Relaxed crystal structures

MnCo5Ga4 (C2/m), relaxed in r2SCAN:
{"group": "C2/m", "cell": {"a": 12.023, "b": 4.069, "c": 4.973, "beta": 105.06}, "sites": [["Mn", "2c", 0, 0, 0.5], ["Co", "2a", 0, 0, 0], ["Co", "4i", 0.2037, 0, 0.8081], ["Co", "4i", 0.3961, 0, 0.6017], ["Ga", "4i", 0.405, 0, 0.1177], ["Ga", "4i", 0.1958, 0, 0.3027]]}

Ti3Co4Ga (R-3m), relaxed in r2SCAN:
{"group": "R-3m", "cell": {"a": 4.156, "c": 20.525}, "sites": [["Ti", "3a", 0, 0, 0], ["Ti", "6c", 0, 0, 0.2458], ["Co", "6c", 0, 0, 0.1225], ["Co", "6c", 0, 0, 0.3733], ["Ga", "3b", 0, 0, 0.5]]}

Ti3Co4Ga (P4/mmm), relaxed in r2SCAN:
{"group": "P4/mmm", "cell": {"a": 4.171, "c": 5.905}, "sites": [["Ti", "1a", 0, 0, 0], ["Ti", "1b", 0, 0, 0.5], ["Ti", "1c", 0.5, 0.5, 0], ["Co", "4i", 0, 0.5, 0.2454], ["Ga", "1d", 0.5, 0.5, 0.5]]}
